Relaxed structures: Fm-3m KCl(100) on I4/mmm Sr2TiO4(001)

4 cells of KCl(100) on 5 of Sr2TiO4(001), with [01-1] along [2-10]; the film is strained by −1.7% and −1.7% in the plane and +0.6% along its normal. The learned potential PET-MAD placed the film on the substrate, for up to three pairs of terminations. DFT then relaxed up to 6 Å on each side of the interface, with the rest of the substrate held and the rest of the film rigid, and the same atoms of each slab alone.

The interface (24 Cl, 24 K, 60 O, 30 Sr and 15 Ti atoms), relaxed in r2SCAN+rVV10:
153
Lattice="3.8813 7.7626 0 -7.7626 3.8813 0 0 0 50.4" pbc="T T F"
O -3.888 3.88 7.627
O -0.007 3.88 7.627
O -3.888 7.762 7.627
O -0.007 7.762 7.627
O 3.874 7.762 7.627
Sr -1.936 1.946 7.793
Sr -5.817 5.828 7.793
Sr -1.936 5.828 7.793
Sr 1.946 5.828 7.793
Sr -1.936 9.709 7.793
Ti 0.002 0.004 9.566
O -3.884 1.941 9.578
O -0.003 1.942 9.578
O -5.825 3.882 9.58
Ti -3.879 3.885 9.566
O -1.944 3.882 9.58
Ti 0.002 3.885 9.566
O 1.937 3.883 9.58
O -3.884 5.823 9.578
O -0.003 5.823 9.578
Ti -3.879 7.767 9.566
O -1.944 7.764 9.58
Ti 0.002 7.767 9.566
O 1.937 7.764 9.58
O -3.884 9.704 9.578
Sr -1.939 1.944 11.425
Sr -5.82 5.825 11.425
Sr -1.939 5.825 11.425
Sr 1.942 5.825 11.425
Sr -1.939 9.706 11.425
O -3.886 3.882 11.58
O -0.005 3.882 11.58
O -3.886 7.764 11.58
O -0.005 7.763 11.58
O 3.876 7.763 11.58
O -1.941 1.941 13.892
O -5.822 5.822 13.892
O -1.941 5.822 13.892
O 1.941 5.822 13.892
O -1.941 9.703 13.892
Sr 0 0 14.051
Sr -3.881 3.881 14.051
Sr 0 3.881 14.051
Sr -3.881 7.763 14.051
Sr 0 7.763 14.051
O -3.881 1.941 15.882
Ti -1.941 1.941 15.882
O 0 1.941 15.882
O -5.822 3.881 15.882
O -1.941 3.881 15.882
O 1.941 3.881 15.882
Ti -5.822 5.822 15.882
O -3.881 5.822 15.882
Ti -1.941 5.822 15.882
O 0 5.822 15.882
Ti 1.941 5.822 15.882
O -1.941 7.763 15.882
O 1.941 7.763 15.882
O -3.881 9.703 15.882
Ti -1.941 9.703 15.882
Sr 0 0 17.713
Sr -3.881 3.881 17.713
Sr 0 3.881 17.713
Sr -3.881 7.763 17.713
Sr 0 7.763 17.713
O -1.941 1.941 17.872
O -5.822 5.822 17.872
O -1.941 5.822 17.872
O 1.941 5.822 17.872
O -1.941 9.703 17.872
O -3.887 3.882 20.169
O 0 3.874 20.17
O -3.878 7.768 20.172
O 0.007 7.76 20.173
O -3.881 11.642 20.212
Sr -1.933 1.947 20.329
Sr -5.814 5.815 20.329
Sr -1.941 5.822 20.32
Sr 1.933 5.827 20.329
Sr -1.946 9.694 20.329
O -3.88 1.939 22.121
O 1.941 3.88 22.121
O 0.013 1.937 22.212
O -5.823 3.868 22.21
Ti -3.877 3.856 22.178
O -1.923 3.879 22.163
Ti 0.025 3.884 22.179
O -3.882 5.805 22.167
O 0.002 5.838 22.169
Ti -3.907 7.759 22.181
O -1.956 7.763 22.173
Ti -0.002 7.787 22.182
O 1.945 7.773 22.212
O -3.891 9.704 22.211
Ti -3.88 11.642 22.199
Sr -1.943 5.823 23.873
Sr -1.879 2.001 23.986
Sr -5.763 5.762 23.982
Sr 1.879 5.876 23.989
Sr -1.992 9.643 23.985
O -3.813 3.811 24.111
O 0.066 3.944 24.113
O -3.959 7.698 24.116
O -0.058 7.835 24.118
O -3.875 11.639 24.207
K -3.852 11.6 26.952
Cl -1.023 2.809 27.104
Cl -4.873 4.889 27.111
Cl 1.053 6.657 27.102
K -5.775 7.72 27.071
Cl -2.79 8.734 27.107
K 0.031 9.643 27.072
K -1.905 5.761 27.314
K -0.93 2.834 30.227
K -4.842 4.794 30.228
K 1.027 6.744 30.228
Cl -5.787 7.711 30.212
K -2.881 8.704 30.228
Cl 0.035 9.65 30.213
Cl -3.849 11.59 30.218
Cl -1.906 5.769 30.297
Cl -0.936 2.857 33.36
Cl -4.817 4.797 33.36
K -1.906 5.768 33.36
Cl 1.005 6.738 33.36
K -5.787 7.708 33.36
Cl -2.876 8.679 33.36
K 0.034 9.649 33.36
K -3.847 11.59 33.36
K -0.936 2.857 36.498
K -4.817 4.797 36.498
Cl -1.906 5.768 36.498
K 1.005 6.738 36.498
Cl -5.787 7.708 36.498
K -2.876 8.679 36.498
Cl 0.034 9.649 36.498
Cl -3.847 11.59 36.498
Cl -0.931 2.863 39.633
Cl -4.813 4.804 39.633
K -1.899 5.775 39.632
Cl 1.009 6.745 39.633
K -5.78 7.715 39.632
Cl -2.872 8.685 39.633
K 0.041 9.656 39.632
K -3.84 11.597 39.632
K -0.936 2.863 42.738
K -4.818 4.803 42.738
K 1.004 6.744 42.738
K -2.877 8.685 42.738
Cl -1.907 5.775 42.763
Cl -5.789 7.715 42.763
Cl 0.033 9.656 42.763
Cl -3.848 11.597 42.763

The strained slab of Fm-3m KCl(100) alone (24 Cl and 24 K atoms), relaxed in r2SCAN+rVV10:
48
Lattice="3.8813 7.7626 0 -7.7626 3.8813 0 0 0 28.8" pbc="T T F"
Cl -0.93 2.858 6.573
Cl -4.811 4.799 6.569
K -1.9 5.767 6.59
Cl 1.01 6.741 6.569
K -5.778 7.714 6.598
Cl -2.876 8.678 6.568
K 0.039 9.652 6.596
K -3.839 11.586 6.592
K -0.935 2.852 9.696
K -4.811 4.792 9.698
Cl -1.907 5.763 9.696
K 1.006 6.731 9.694
Cl -5.784 7.704 9.7
K -2.872 8.674 9.693
Cl 0.036 9.641 9.7
Cl -3.843 11.586 9.695
Cl -0.933 2.844 12.829
Cl -4.815 4.785 12.829
K -1.904 5.755 12.829
Cl 1.007 6.726 12.829
K -5.785 7.696 12.829
Cl -2.874 8.666 12.829
K 0.037 9.637 12.829
K -3.844 11.577 12.829
K -0.933 2.844 15.967
K -4.815 4.785 15.967
Cl -1.904 5.755 15.967
K 1.007 6.726 15.967
Cl -5.785 7.696 15.967
K -2.874 8.666 15.967
Cl 0.037 9.637 15.967
Cl -3.844 11.577 15.967
Cl -0.929 2.851 19.102
Cl -4.81 4.792 19.102
K -1.897 5.762 19.101
Cl 1.012 6.732 19.102
K -5.778 7.703 19.101
Cl -2.869 8.673 19.102
K 0.044 9.644 19.101
K -3.837 11.584 19.101
K -0.934 2.85 22.207
K -4.815 4.791 22.207
Cl -1.905 5.763 22.232
K 1.007 6.732 22.207
Cl -5.786 7.703 22.232
K -2.875 8.672 22.207
Cl 0.036 9.644 22.232
Cl -3.845 11.585 22.232
